Relaxed structures from a DFT study of C in place of N at the 180° domain wall on (21-30) in wurtzite AlN

They can include metastable forms and reference structures, such as a clean host or a free molecule. Learned potentials proposed many of the starting structures, and made any amorphous part.

The defect with the wall at one place (Al162CN161, charge -1), relaxed in r2SCAN+rVV10:
324
Lattice="14.9181 0 0 0 8.2116 0 -0.0002 2.931 27.5021" pbc="T T T"
N 2.641 0.242 0.375
N 7.613 0.241 0.374
N 12.585 0.242 0.375
Al 4.555 0.254 0.381
Al 9.528 0.253 0.38
Al 14.499 0.254 0.381
N 0.153 1.986 0.714
Al 2.068 1.972 0.717
N 5.127 1.985 0.714
Al 7.042 1.972 0.717
N 10.098 1.986 0.714
Al 12.013 1.972 0.717
N 2.636 5.528 1.395
Al 4.556 5.531 1.405
N 7.609 5.527 1.396
Al 9.529 5.53 1.406
N 12.58 5.528 1.396
Al 14.501 5.531 1.405
N 0.166 7.28 1.709
Al 2.053 7.274 1.702
N 5.14 7.28 1.71
Al 7.026 7.273 1.703
N 10.111 7.28 1.711
Al 11.998 7.274 1.703
N 2.65 2.591 2.386
Al 4.54 2.589 2.384
N 7.623 2.591 2.388
Al 9.513 2.589 2.385
N 12.594 2.591 2.388
Al 14.485 2.59 2.384
N 0.163 4.343 2.727
Al 2.055 4.348 2.722
N 5.137 4.343 2.727
Al 7.029 4.347 2.723
N 10.109 4.343 2.728
Al 12 4.348 2.724
N 2.645 7.867 3.396
Al 4.542 7.869 3.406
N 7.618 7.867 3.399
Al 9.514 7.869 3.408
N 12.589 7.867 3.399
Al 14.486 7.87 3.406
N 0.158 1.416 3.737
Al 2.056 1.413 3.741
N 5.132 1.415 3.737
Al 7.03 1.413 3.743
N 10.104 1.416 3.74
Al 12.002 1.414 3.744
N 2.645 4.931 4.415
Al 4.542 4.931 4.423
N 7.619 4.931 4.417
Al 9.515 4.931 4.426
N 12.59 4.932 4.418
Al 14.487 4.932 4.424
N 0.158 6.693 4.749
Al 2.057 6.692 4.753
N 5.133 6.691 4.751
Al 7.031 6.692 4.757
N 10.104 6.692 4.754
Al 12.003 6.693 4.758
N 2.646 2 5.427
Al 4.543 1.999 5.435
N 7.619 2 5.431
Al 9.517 1.999 5.438
N 12.59 2 5.432
Al 14.488 2 5.435
N 0.158 3.758 5.768
Al 2.055 3.759 5.772
N 5.133 3.758 5.768
Al 7.031 3.759 5.775
N 10.105 3.758 5.772
Al 12.003 3.76 5.778
N 2.646 7.279 6.44
N 7.62 7.278 6.448
N 12.588 7.279 6.449
Al 14.488 7.28 6.45
Al 4.544 7.278 6.452
Al 9.519 7.278 6.456
N 0.157 0.829 6.78
Al 2.054 0.827 6.783
N 5.134 0.826 6.781
Al 7.03 0.826 6.788
N 10.105 0.827 6.787
Al 12.002 0.828 6.792
N 2.645 4.342 7.457
Al 4.542 4.345 7.465
N 7.621 4.342 7.463
Al 9.519 4.344 7.472
N 12.589 4.342 7.466
Al 14.488 4.345 7.469
N 0.157 6.104 7.787
Al 2.053 6.101 7.795
N 5.136 6.102 7.796
Al 7.03 6.1 7.803
N 10.103 6.103 7.804
Al 12.001 6.102 7.809
N 2.653 1.417 8.466
Al 4.542 1.411 8.484
N 7.624 1.415 8.475
Al 9.516 1.41 8.492
N 12.594 1.416 8.48
Al 14.488 1.413 8.489
N 0.162 3.169 8.813
Al 2.051 3.168 8.823
N 5.138 3.167 8.809
Al 7.026 3.169 8.825
N 10.108 3.166 8.82
Al 12.003 3.172 8.838
N 2.664 6.69 9.471
Al 4.543 6.696 9.5
N 7.622 6.689 9.494
Al 9.509 6.694 9.511
N 12.596 6.69 9.496
Al 14.488 6.695 9.497
N 0.16 8.438 9.79
Al 2.076 8.434 9.793
N 5.125 8.443 9.803
Al 7.043 8.439 9.806
N 10.091 8.44 9.811
Al 12.015 8.44 9.815
N 2.648 3.768 10.481
Al 4.557 3.785 10.488
N 7.602 3.772 10.492
Al 9.519 3.782 10.498
N 12.587 3.779 10.499
Al 14.509 3.794 10.507
N 0.18 5.526 10.792
Al 2.081 5.507 10.813
N 5.125 5.518 10.824
Al 7.034 5.506 10.835
N 10.083 5.512 10.83
Al 12.007 5.508 10.844
Al 0.264 9.043 11.577
N 2.185 9.031 11.563
Al 5.224 9.048 11.588
N 7.136 9.034 11.58
Al 10.195 9.05 11.599
N 12.104 9.039 11.586
Al 2.747 2.55 11.92
N 14.609 2.545 11.897
N 4.667 2.571 11.913
Al 7.696 2.556 11.931
N 9.606 2.566 11.924
Al 12.699 2.556 11.94
Al 0.269 6.11 12.606
N 2.223 6.12 12.567
Al 5.192 6.108 12.617
N 7.124 6.11 12.609
Al 10.181 6.115 12.62
N 12.072 6.124 12.607
Al 12.708 7.848 12.912
Al 2.76 7.858 12.906
N 4.649 7.872 12.922
Al 7.712 7.856 12.916
N 9.594 7.867 12.923
N 14.594 7.878 12.896
N 2.192 3.134 13.59
Al 0.277 3.159 13.592
Al 5.215 3.176 13.599
N 7.112 3.172 13.603
Al 10.202 3.171 13.596
N 12.071 3.159 13.596
Al 2.685 4.925 13.934
N 4.617 4.924 13.943
Al 7.705 4.929 13.936
N 9.591 4.924 13.941
Al 12.721 4.931 13.931
C 14.621 4.92 13.939
Al 0.262 8.422 14.615
N 2.168 8.433 14.612
N 7.126 8.45 14.615
N 12.103 8.445 14.614
Al 5.234 8.452 14.62
Al 10.209 8.451 14.617
Al 12.705 1.997 14.944
Al 2.747 1.983 14.954
N 4.649 1.994 14.963
Al 7.712 1.996 14.955
N 9.606 1.997 14.957
N 14.599 1.958 14.959
Al 0.271 5.51 15.637
Al 5.213 5.511 15.631
N 7.116 5.514 15.636
Al 10.198 5.515 15.633
N 12.072 5.518 15.647
N 2.193 5.52 15.667
Al 2.75 7.273 15.974
N 4.652 7.28 15.977
Al 7.71 7.274 15.966
N 9.604 7.277 15.97
Al 12.701 7.265 15.963
N 14.595 7.284 16.003
Al 0.257 2.587 16.635
Al 10.209 2.585 16.641
N 12.106 2.584 16.646
N 2.163 2.58 16.652
Al 5.231 2.581 16.65
N 7.128 2.581 16.653
Al 2.751 4.34 16.994
N 4.651 4.337 17.001
Al 7.711 4.343 16.984
N 9.605 4.34 16.991
Al 12.703 4.349 16.974
N 14.596 4.338 17.027
Al 0.264 7.869 17.669
N 2.165 7.866 17.677
Al 5.234 7.863 17.665
N 7.131 7.863 17.669
Al 10.21 7.862 17.656
N 12.104 7.864 17.667
Al 2.746 9.624 18.003
N 4.646 9.621 18.012
Al 7.723 9.622 17.999
N 9.619 9.622 18.005
Al 12.699 9.623 17.994
N 14.595 9.628 18.016
Al 0.265 4.93 18.69
N 2.166 4.929 18.697
Al 5.236 4.929 18.682
N 7.132 4.931 18.687
Al 10.21 4.929 18.672
N 12.104 4.93 18.684
Al 2.749 6.69 19.019
N 4.649 6.689 19.026
Al 7.723 6.69 19.015
N 9.619 6.69 19.02
Al 12.697 6.69 19.012
N 14.595 6.692 19.034
Al 0.263 10.214 19.697
N 2.163 10.211 19.706
Al 5.237 10.209 19.696
N 7.135 10.209 19.7
Al 10.212 10.209 19.69
N 12.108 10.21 19.699
Al 2.752 3.757 20.039
N 4.65 3.756 20.044
Al 7.725 3.757 20.031
N 9.621 3.757 20.037
Al 12.698 3.759 20.029
N 14.594 3.758 20.054
Al 0.265 7.279 20.714
N 2.164 7.278 20.721
Al 5.238 7.277 20.711
N 7.136 7.277 20.716
Al 10.212 7.277 20.706
N 12.108 7.277 20.715
Al 7.725 9.036 21.048
Al 12.698 9.037 21.046
Al 2.751 9.037 21.051
N 4.65 9.036 21.058
N 9.623 9.036 21.053
N 14.596 9.038 21.06
Al 0.265 4.345 21.733
N 2.164 4.345 21.738
Al 5.239 4.343 21.728
N 7.137 4.344 21.731
Al 10.211 4.343 21.723
N 12.108 4.344 21.731
Al 2.752 6.104 22.067
N 4.651 6.103 22.071
Al 7.725 6.103 22.063
N 9.623 6.103 22.067
Al 12.698 6.104 22.063
N 14.595 6.105 22.075
Al 0.265 9.624 22.747
Al 5.238 9.623 22.746
N 7.137 9.623 22.748
Al 10.211 9.623 22.742
N 12.109 9.623 22.748
N 2.164 9.624 22.752
Al 2.754 3.172 23.081
N 4.651 3.172 23.087
Al 7.727 3.172 23.077
N 9.623 3.172 23.084
Al 12.699 3.172 23.077
N 14.595 3.172 23.09
Al 0.266 6.691 23.76
N 2.164 6.688 23.765
Al 5.239 6.69 23.758
N 7.137 6.688 23.762
Al 10.212 6.69 23.755
N 12.109 6.688 23.762
Al 2.754 8.446 24.096
N 4.652 8.448 24.104
Al 7.728 8.446 24.093
N 9.624 8.448 24.102
Al 12.7 8.446 24.093
N 14.596 8.449 24.105
Al 0.268 3.757 24.781
N 2.16 3.761 24.777
Al 5.241 3.756 24.779
N 7.133 3.761 24.774
Al 10.213 3.756 24.777
N 12.104 3.761 24.774
Al 2.756 5.515 25.118
N 4.647 5.513 25.115
Al 7.729 5.514 25.116
N 9.619 5.513 25.113
Al 12.701 5.515 25.116
N 14.591 5.513 25.116
Al 0.27 9.042 25.8
N 2.157 9.036 25.793
Al 5.244 9.042 25.799
N 7.13 9.035 25.791
Al 10.216 9.042 25.797
N 12.102 9.035 25.791
Al 2.74 10.785 26.097
N 4.661 10.787 26.107
Al 7.713 10.785 26.096
N 9.633 10.788 26.105
Al 12.685 10.785 26.096
N 14.605 10.788 26.108
Al 0.255 6.132 26.785
N 2.17 6.119 26.788
Al 5.229 6.132 26.784
N 7.144 6.118 26.787
Al 10.2 6.132 26.783
N 12.115 6.118 26.787
Al 2.741 7.85 27.121
N 4.656 7.862 27.127
Al 7.714 7.85 27.121
N 9.629 7.863 27.127
Al 12.686 7.85 27.121
N 14.6 7.863 27.128

The defect with the wall at one place (Al162CN161, charge -1), relaxed in r2SCAN+rVV10:
324
Lattice="14.9181 0 0 0 8.2116 0 -0.0002 2.931 27.5021" pbc="T T T"
N 2.64 0.242 0.374
N 7.613 0.241 0.374
N 12.584 0.242 0.374
Al 4.555 0.254 0.381
Al 9.527 0.254 0.38
Al 14.499 0.254 0.38
N 0.152 1.986 0.714
Al 2.067 1.972 0.717
N 5.126 1.985 0.714
Al 7.041 1.972 0.717
N 10.097 1.986 0.714
Al 12.013 1.972 0.717
N 2.635 5.528 1.396
Al 4.556 5.531 1.406
N 7.608 5.527 1.396
Al 9.528 5.53 1.406
N 12.58 5.528 1.396
Al 14.5 5.531 1.406
N 0.165 7.28 1.709
Al 2.052 7.274 1.701
N 5.139 7.28 1.71
Al 7.026 7.273 1.702
N 10.11 7.28 1.71
Al 11.997 7.274 1.702
N 2.649 2.591 2.387
Al 4.54 2.589 2.385
N 7.622 2.591 2.388
Al 9.512 2.589 2.385
N 12.593 2.591 2.388
Al 14.484 2.59 2.384
N 0.162 4.343 2.727
Al 2.054 4.347 2.722
N 5.136 4.342 2.727
Al 7.027 4.347 2.724
N 10.108 4.343 2.728
Al 12 4.348 2.724
N 2.644 7.868 3.396
Al 4.54 7.869 3.406
N 7.617 7.867 3.398
Al 9.513 7.869 3.407
N 12.588 7.868 3.398
Al 14.485 7.87 3.405
N 0.157 1.416 3.738
Al 2.055 1.414 3.742
N 5.131 1.416 3.739
Al 7.029 1.413 3.744
N 10.103 1.416 3.74
Al 12.001 1.414 3.745
N 2.644 4.931 4.415
Al 4.541 4.931 4.424
N 7.617 4.931 4.418
Al 9.514 4.931 4.425
N 12.589 4.931 4.418
Al 14.486 4.932 4.424
N 0.157 6.693 4.747
N 5.131 6.691 4.75
Al 2.055 6.693 4.751
Al 7.03 6.692 4.755
N 10.103 6.692 4.752
Al 12.001 6.693 4.756
N 2.644 2.001 5.429
Al 4.542 2 5.436
N 7.617 2 5.432
Al 9.515 2 5.438
N 12.588 2.001 5.432
Al 14.486 2.001 5.435
N 0.156 3.759 5.77
Al 2.054 3.759 5.774
N 5.131 3.759 5.77
Al 7.029 3.76 5.777
N 10.103 3.759 5.773
Al 12.001 3.76 5.779
N 2.645 7.279 6.437
Al 4.542 7.278 6.449
N 7.618 7.278 6.445
N 12.587 7.279 6.445
Al 14.486 7.28 6.446
Al 9.516 7.278 6.452
N 0.156 0.827 6.78
Al 2.054 0.826 6.787
N 5.132 0.825 6.782
Al 7.029 0.826 6.791
N 10.103 0.826 6.786
Al 12.001 0.827 6.793
N 2.643 4.345 7.46
Al 4.542 4.345 7.47
N 7.619 4.345 7.465
Al 9.518 4.344 7.474
N 12.587 4.345 7.467
Al 14.488 4.346 7.473
N 0.156 6.108 7.784
Al 2.052 6.106 7.795
N 5.134 6.105 7.794
Al 7.029 6.105 7.803
N 10.102 6.106 7.8
Al 12 6.106 7.807
N 2.644 1.411 8.471
Al 4.54 1.412 8.48
N 7.62 1.41 8.477
Al 9.518 1.412 8.486
N 12.586 1.41 8.48
Al 14.487 1.415 8.482
N 0.153 3.172 8.817
Al 2.049 3.168 8.818
N 5.133 3.169 8.814
Al 7.027 3.168 8.821
N 10.104 3.17 8.822
Al 12.005 3.171 8.832
N 2.658 6.697 9.47
Al 4.543 6.691 9.496
N 7.619 6.694 9.492
Al 9.511 6.688 9.505
N 12.591 6.693 9.493
Al 14.488 6.689 9.493
N 0.163 8.443 9.815
Al 2.053 8.444 9.834
N 5.14 8.447 9.824
Al 7.026 8.448 9.84
N 10.103 8.444 9.834
Al 11.997 8.447 9.848
N 2.66 3.754 10.496
Al 4.538 3.763 10.519
N 7.617 3.757 10.511
Al 9.505 3.761 10.526
N 12.598 3.76 10.521
Al 14.494 3.772 10.543
N 0.175 5.519 10.787
Al 2.081 5.509 10.804
N 5.12 5.51 10.817
Al 7.036 5.508 10.825
N 10.08 5.506 10.823
Al 12.008 5.51 10.835
N 2.655 9.043 11.49
Al 4.56 9.063 11.504
N 7.601 9.051 11.508
Al 9.518 9.061 11.514
N 12.58 9.053 11.508
Al 14.502 9.065 11.497
N 0.181 2.561 11.821
Al 2.08 2.56 11.834
N 5.125 2.585 11.843
N 10.082 2.581 11.846
Al 7.033 2.573 11.851
Al 12.006 2.571 11.86
Al 0.275 6.114 12.598
N 2.221 6.115 12.56
Al 5.196 6.111 12.607
N 7.121 6.103 12.602
Al 10.183 6.118 12.612
N 12.071 6.117 12.6
Al 2.748 7.837 12.935
Al 7.693 7.834 12.946
N 9.603 7.849 12.944
Al 12.703 7.823 12.945
N 4.669 7.859 12.939
N 14.616 7.867 12.916
N 2.223 3.137 13.604
Al 0.27 3.165 13.627
Al 5.192 3.183 13.631
N 7.124 3.177 13.628
Al 10.181 3.18 13.636
N 12.073 3.166 13.632
Al 2.694 4.92 13.928
N 4.618 4.932 13.941
Al 7.706 4.924 13.932
N 9.587 4.93 13.94
Al 12.725 4.92 13.927
C 14.621 4.925 13.933
Al 0.269 8.422 14.61
N 2.168 8.436 14.617
Al 10.211 8.45 14.61
N 12.101 8.447 14.616
Al 5.237 8.451 14.616
N 7.123 8.452 14.621
Al 2.754 1.984 14.949
Al 12.709 1.998 14.939
N 4.649 1.988 14.969
Al 7.712 1.997 14.952
N 9.599 1.989 14.961
N 14.598 1.955 14.96
Al 0.273 5.511 15.634
Al 5.216 5.516 15.632
N 7.119 5.517 15.634
Al 10.2 5.519 15.632
N 12.075 5.52 15.644
N 2.195 5.521 15.662
Al 2.753 7.271 15.978
N 4.653 7.282 15.98
Al 7.713 7.274 15.97
N 9.607 7.28 15.972
Al 12.704 7.264 15.966
N 14.598 7.285 16.002
Al 0.26 2.586 16.638
Al 10.212 2.583 16.644
N 12.108 2.582 16.648
N 2.165 2.579 16.651
Al 5.235 2.58 16.655
N 7.13 2.58 16.655
Al 2.751 4.34 16.99
N 4.653 4.337 16.998
Al 7.713 4.342 16.982
N 9.608 4.339 16.988
Al 12.703 4.348 16.972
N 14.597 4.338 17.024
Al 0.265 7.868 17.669
N 2.167 7.866 17.678
Al 5.236 7.863 17.666
N 7.133 7.864 17.671
Al 10.211 7.862 17.657
N 12.106 7.864 17.668
Al 2.747 9.624 18.004
N 4.647 9.621 18.015
Al 7.725 9.622 18.001
N 9.621 9.622 18.006
Al 12.701 9.623 17.995
N 14.597 9.627 18.016
Al 0.266 4.929 18.688
N 2.167 4.929 18.695
Al 5.237 4.929 18.681
N 7.134 4.931 18.686
Al 10.211 4.929 18.671
N 12.106 4.929 18.683
Al 2.751 6.689 19.02
N 4.65 6.689 19.027
Al 7.724 6.689 19.016
N 9.621 6.689 19.02
Al 12.698 6.689 19.012
N 14.596 6.692 19.034
Al 0.265 10.213 19.697
N 2.164 10.211 19.707
Al 5.238 10.209 19.698
N 7.136 10.209 19.702
Al 10.213 10.209 19.691
N 12.109 10.209 19.7
Al 2.753 3.757 20.038
N 4.651 3.756 20.043
Al 7.726 3.757 20.031
N 9.622 3.757 20.036
Al 12.699 3.759 20.028
N 14.595 3.758 20.052
Al 0.266 7.278 20.714
N 2.165 7.277 20.721
Al 5.239 7.276 20.712
N 7.137 7.277 20.716
Al 10.213 7.276 20.706
N 12.109 7.277 20.715
Al 7.726 9.036 21.049
Al 12.699 9.037 21.047
Al 2.752 9.037 21.052
N 4.651 9.035 21.059
N 9.624 9.036 21.054
N 14.597 9.038 21.06
Al 0.266 4.345 21.732
N 2.165 4.345 21.737
Al 5.24 4.343 21.728
N 7.138 4.344 21.73
Al 10.212 4.343 21.723
N 12.109 4.344 21.73
Al 2.753 6.104 22.067
N 4.651 6.103 22.072
Al 7.726 6.103 22.064
N 9.623 6.103 22.068
Al 12.698 6.103 22.063
N 14.596 6.104 22.075
Al 0.265 9.624 22.747
Al 5.239 9.622 22.747
N 7.138 9.623 22.749
Al 10.212 9.622 22.743
N 12.11 9.623 22.748
N 2.165 9.624 22.752
Al 2.754 3.172 23.081
N 4.652 3.171 23.087
Al 7.728 3.172 23.077
N 9.624 3.172 23.083
Al 12.699 3.172 23.076
N 14.596 3.172 23.09
Al 0.267 6.691 23.76
N 2.165 6.688 23.765
Al 5.24 6.69 23.758
N 7.138 6.687 23.762
Al 10.212 6.69 23.755
N 12.11 6.688 23.762
Al 2.755 8.446 24.096
N 4.652 8.448 24.104
Al 7.728 8.446 24.094
N 9.624 8.448 24.102
Al 12.7 8.446 24.093
N 14.597 8.449 24.105
Al 0.268 3.757 24.781
N 2.16 3.761 24.777
Al 5.241 3.756 24.779
N 7.133 3.761 24.774
Al 10.213 3.756 24.777
N 12.105 3.761 24.774
Al 2.756 5.514 25.118
N 4.647 5.513 25.115
Al 7.729 5.514 25.116
N 9.619 5.513 25.113
Al 12.701 5.514 25.116
N 14.592 5.513 25.116
Al 0.27 9.042 25.8
N 2.157 9.035 25.793
Al 5.244 9.042 25.799
N 7.13 9.035 25.791
Al 10.216 9.042 25.798
N 12.102 9.035 25.791
Al 2.74 10.784 26.097
N 4.661 10.787 26.107
Al 7.713 10.784 26.096
N 9.633 10.788 26.105
Al 12.685 10.785 26.095
N 14.605 10.788 26.107
Al 0.255 6.132 26.785
N 2.17 6.119 26.788
Al 5.228 6.132 26.784
N 7.143 6.118 26.787
Al 10.2 6.132 26.783
N 12.115 6.118 26.787
Al 2.741 7.85 27.121
Al 7.714 7.85 27.121
N 4.656 7.862 27.128
N 9.628 7.862 27.127
Al 12.686 7.85 27.121
N 14.6 7.863 27.128

The defect with the wall at one place (Al162CN161, charge -1), relaxed in r2SCAN+rVV10:
324
Lattice="14.9181 0 0 0 8.2116 0 -0.0002 2.931 27.5021" pbc="T T T"
N 2.64 0.241 0.375
N 7.612 0.241 0.374
N 12.584 0.242 0.373
Al 4.555 0.254 0.382
Al 9.527 0.254 0.38
Al 14.498 0.254 0.38
N 0.152 1.985 0.714
Al 2.067 1.972 0.718
N 5.125 1.986 0.715
Al 7.04 1.971 0.718
N 10.096 1.986 0.714
Al 12.012 1.972 0.716
N 2.635 5.528 1.396
Al 4.555 5.531 1.406
N 7.607 5.527 1.396
Al 9.527 5.531 1.405
N 12.579 5.528 1.394
Al 14.499 5.531 1.405
N 0.164 7.28 1.708
Al 2.051 7.274 1.702
N 5.138 7.28 1.711
Al 7.024 7.273 1.703
N 10.109 7.28 1.71
Al 11.996 7.274 1.701
N 2.648 2.591 2.388
Al 4.538 2.589 2.386
N 7.62 2.59 2.389
Al 9.51 2.589 2.385
N 12.592 2.591 2.386
Al 14.483 2.59 2.384
N 0.161 4.343 2.725
Al 2.053 4.348 2.722
N 5.134 4.343 2.728
Al 7.026 4.347 2.724
N 10.106 4.343 2.727
Al 11.998 4.348 2.722
N 2.642 7.867 3.397
Al 4.539 7.869 3.408
N 7.614 7.867 3.399
Al 9.511 7.87 3.406
N 12.586 7.868 3.396
Al 14.483 7.871 3.403
N 0.155 1.417 3.737
Al 2.053 1.413 3.743
N 5.129 1.416 3.74
Al 7.026 1.413 3.745
N 10.101 1.416 3.74
Al 11.998 1.414 3.743
N 2.642 4.932 4.415
Al 4.538 4.931 4.424
N 7.614 4.931 4.418
Al 9.511 4.932 4.424
N 12.586 4.933 4.415
Al 14.483 4.933 4.421
N 0.155 6.693 4.746
Al 2.054 6.693 4.754
N 5.128 6.692 4.753
Al 7.027 6.692 4.757
N 10.099 6.692 4.752
Al 11.998 6.694 4.753
N 2.642 2 5.43
Al 4.539 1.999 5.438
N 7.614 2 5.433
Al 9.512 2 5.438
N 12.586 2.001 5.43
Al 14.484 2.002 5.434
N 0.154 3.76 5.766
Al 2.052 3.759 5.772
N 5.128 3.758 5.771
Al 7.026 3.76 5.776
N 10.1 3.759 5.77
Al 11.998 3.761 5.774
N 2.642 7.279 6.441
N 7.613 7.279 6.447
N 12.584 7.281 6.44
Al 14.483 7.282 6.443
Al 4.539 7.278 6.454
Al 9.511 7.279 6.452
N 0.153 0.828 6.779
Al 2.051 0.826 6.789
N 5.128 0.826 6.787
Al 7.025 0.826 6.793
N 10.099 0.827 6.786
Al 11.997 0.828 6.79
N 2.641 4.345 7.457
Al 4.538 4.344 7.47
N 7.614 4.345 7.464
Al 9.512 4.345 7.47
N 12.584 4.347 7.46
Al 14.483 4.347 7.466
N 0.153 6.107 7.78
Al 2.051 6.104 7.8
N 5.129 6.103 7.8
Al 7.026 6.104 7.808
N 10.097 6.106 7.798
Al 11.995 6.107 7.802
N 2.641 1.412 8.475
Al 4.539 1.41 8.489
N 7.615 1.413 8.481
Al 9.514 1.414 8.489
N 12.583 1.416 8.476
Al 14.484 1.417 8.482
N 0.152 3.176 8.809
Al 2.047 3.173 8.817
N 5.129 3.172 8.816
Al 7.024 3.172 8.823
N 10.1 3.174 8.818
Al 12 3.176 8.824
N 2.645 6.686 9.481
Al 4.539 6.687 9.502
N 7.614 6.688 9.495
Al 9.512 6.691 9.501
N 12.579 6.694 9.482
Al 14.478 6.695 9.478
N 0.152 8.447 9.814
Al 2.048 8.44 9.828
N 5.132 8.445 9.832
Al 7.026 8.447 9.838
N 10.096 8.45 9.837
Al 11.995 8.45 9.837
N 2.649 3.762 10.498
Al 4.535 3.757 10.521
N 7.615 3.76 10.511
Al 9.508 3.758 10.523
N 12.592 3.764 10.509
Al 14.49 3.765 10.529
N 0.157 5.529 10.802
Al 2.039 5.516 10.847
N 10.1 5.513 10.845
N 5.133 5.511 10.853
Al 7.021 5.515 10.861
Al 11.997 5.522 10.859
N 2.659 9.02 11.509
Al 4.537 9.031 11.539
N 7.619 9.037 11.529
Al 9.507 9.046 11.544
N 12.589 9.044 11.521
Al 14.481 9.047 11.522
N 0.171 2.557 11.808
Al 2.078 2.557 11.822
N 5.114 2.57 11.838
Al 7.029 2.575 11.844
N 10.085 2.58 11.843
Al 12.013 2.582 11.846
N 2.634 6.124 12.503
Al 4.528 6.119 12.538
N 7.613 6.118 12.523
Al 9.534 6.129 12.53
N 12.56 6.131 12.509
Al 14.512 6.139 12.511
N 0.152 7.893 12.843
Al 2.056 7.849 12.851
Al 7.038 7.846 12.862
N 5.126 7.853 12.867
N 10.089 7.868 12.869
Al 12.013 7.851 12.86
N 2.221 3.112 13.594
Al 0.277 3.152 13.615
Al 5.181 3.187 13.623
N 7.114 3.174 13.621
Al 10.2 3.189 13.629
N 12.093 3.168 13.623
C 14.707 4.924 13.942
Al 2.606 4.904 13.952
N 4.605 4.912 13.964
Al 7.699 4.902 13.959
N 9.607 4.913 13.962
Al 12.767 4.896 13.96
Al 0.252 8.428 14.648
N 2.18 8.432 14.641
Al 5.223 8.453 14.648
N 7.143 8.455 14.639
Al 10.197 8.463 14.649
N 12.113 8.456 14.644
Al 2.76 1.97 14.945
Al 7.716 1.994 14.942
Al 12.715 1.993 14.937
N 4.649 1.986 14.967
N 9.602 2 14.956
N 14.597 1.959 14.961
Al 5.211 5.51 15.621
N 7.113 5.519 15.632
Al 10.218 5.518 15.621
N 12.092 5.52 15.638
Al 0.286 5.517 15.651
N 2.195 5.525 15.687
Al 2.76 7.272 15.978
N 4.653 7.275 15.984
Al 7.718 7.273 15.963
N 9.608 7.272 15.974
Al 12.71 7.268 15.961
N 14.596 7.282 16.012
Al 0.267 2.589 16.639
N 2.169 2.579 16.649
N 7.135 2.583 16.65
Al 10.215 2.59 16.643
N 12.111 2.586 16.646
Al 5.24 2.581 16.653
Al 2.761 4.336 16.999
N 4.659 4.335 17.002
Al 7.717 4.344 16.981
N 9.614 4.346 16.987
Al 12.709 4.348 16.978
N 14.601 4.338 17.03
Al 0.271 7.869 17.677
N 2.17 7.865 17.682
Al 5.241 7.86 17.669
N 7.138 7.861 17.669
Al 10.215 7.861 17.66
N 12.109 7.862 17.668
Al 2.752 9.624 18.003
N 4.653 9.62 18.012
Al 7.727 9.622 17.996
N 9.625 9.622 18.002
Al 12.702 9.623 17.993
N 14.6 9.629 18.015
Al 0.271 4.929 18.694
N 2.171 4.927 18.701
Al 5.242 4.928 18.682
N 7.139 4.931 18.685
Al 10.213 4.93 18.672
N 12.108 4.931 18.684
Al 2.755 6.688 19.022
N 4.654 6.687 19.029
Al 7.728 6.69 19.016
N 9.624 6.69 19.022
Al 12.702 6.69 19.014
N 14.6 6.691 19.037
Al 0.268 10.214 19.698
N 2.168 10.21 19.707
Al 5.242 10.208 19.697
N 7.14 10.208 19.699
Al 10.215 10.209 19.689
N 12.112 10.209 19.698
Al 2.757 3.756 20.041
N 4.655 3.755 20.044
Al 7.729 3.756 20.03
N 9.625 3.757 20.035
Al 12.701 3.758 20.029
N 14.598 3.758 20.055
Al 0.269 7.278 20.717
N 2.168 7.277 20.724
Al 5.242 7.276 20.713
N 7.14 7.277 20.717
Al 10.215 7.276 20.707
N 12.112 7.277 20.716
Al 7.729 9.036 21.047
Al 12.701 9.037 21.046
Al 2.755 9.036 21.052
N 4.654 9.035 21.058
N 9.626 9.036 21.053
N 14.599 9.038 21.06
Al 0.269 4.344 21.734
N 2.167 4.344 21.739
Al 5.243 4.342 21.729
N 7.14 4.344 21.73
Al 10.214 4.343 21.723
N 12.111 4.344 21.73
Al 2.756 6.103 22.069
N 4.654 6.102 22.073
Al 7.728 6.103 22.064
N 9.626 6.103 22.068
Al 12.7 6.103 22.064
N 14.598 6.104 22.076
Al 0.267 9.624 22.748
Al 5.241 9.622 22.747
N 7.14 9.623 22.748
Al 10.213 9.623 22.742
N 12.112 9.623 22.747
N 2.167 9.623 22.752
Al 2.757 3.171 23.082
N 4.654 3.171 23.088
Al 7.729 3.171 23.077
N 9.625 3.172 23.083
Al 12.701 3.172 23.077
N 14.597 3.172 23.091
Al 0.268 6.691 23.761
N 2.166 6.688 23.766
Al 5.241 6.69 23.759
N 7.139 6.687 23.762
Al 10.214 6.69 23.755
N 12.111 6.688 23.762
Al 2.756 8.446 24.096
N 4.653 8.448 24.105
Al 7.729 8.445 24.093
N 9.625 8.448 24.101
Al 12.701 8.446 24.093
N 14.598 8.448 24.105
Al 0.269 3.756 24.782
N 2.161 3.761 24.778
Al 5.242 3.756 24.78
N 7.134 3.761 24.774
Al 10.214 3.756 24.777
N 12.105 3.761 24.774
Al 2.757 5.514 25.119
N 4.648 5.512 25.116
Al 7.73 5.514 25.116
N 9.62 5.513 25.113
Al 12.702 5.514 25.116
N 14.592 5.513 25.116
Al 0.271 9.042 25.8
N 2.158 9.035 25.793
Al 5.244 9.042 25.8
N 7.131 9.035 25.791
Al 10.216 9.042 25.797
N 12.102 9.035 25.79
Al 2.741 10.784 26.098
N 4.661 10.787 26.108
Al 7.713 10.784 26.095
N 9.633 10.788 26.105
Al 12.685 10.785 26.095
N 14.605 10.787 26.107
Al 0.255 6.132 26.785
N 2.17 6.118 26.789
Al 5.228 6.132 26.785
N 7.143 6.118 26.788
Al 10.2 6.132 26.783
N 12.114 6.118 26.787
Al 2.741 7.85 27.122
Al 7.713 7.85 27.12
N 4.656 7.862 27.128
N 9.628 7.863 27.127
Al 12.685 7.85 27.119
N 14.6 7.862 27.127
